Relaxed surfaces of SnO2 (P42/mnm)

Miller indices refer to the conventional cell with roughly a = 4.7 Å, c = 3.2 Å. A slab's termination, or an adsorbate's site, needn't be the most stable one. Unless it was free, the lattice is the bulk crystal's, which may come from another functional.

A (310) slab (28 O and 14 Sn atoms), relaxed in r2SCAN+rVV10 with the first 19 atoms held:
42
Lattice="3.1985 0 0 0 15.0041 0 0 0 26.5316" pbc="T T F"
O 0 8.42 10.972
Sn 1.599 4.501 11.307
Sn 0 12.003 11.307
O 0 0.583 11.641
O 1.599 13.169 11.89
O 1.599 6.336 12.224
O 0 3.918 12.472
Sn 1.599 0 12.807
Sn 0 7.502 12.807
O 0 11.086 13.142
O 1.599 8.668 13.39
O 1.599 1.835 13.725
O 0 14.421 13.973
Sn 0 3.001 14.307
Sn 1.599 10.503 14.307
O 0 6.585 14.642
O 1.599 4.167 14.89
O 1.599 12.338 15.225
O 0 9.92 15.473
O 0 13.608 7.011
Sn 1.599 13.5 8.194
O 0 9.308 8.578
O 1.599 0.421 8.953
O 0 12.961 9.484
Sn 0 1.45 9.844
Sn 1.599 9.047 9.758
O 1.599 2.599 10.219
O 0 4.923 10.154
O 1.599 10.876 10.677
Sn 1.599 5.989 15.801
Sn 0 13.565 15.772
O 0 2.006 16.1
O 1.599 14.479 16.568
O 1.599 7.783 16.814
O 0 5.424 16.967
Sn 0 9.061 17.325
Sn 1.599 1.513 17.475
O 1.599 10.007 18.074
O 1.599 3.367 18.367
O 0 0.862 18.451
Sn 0 4.655 18.843
O 1.599 5.6 19.605
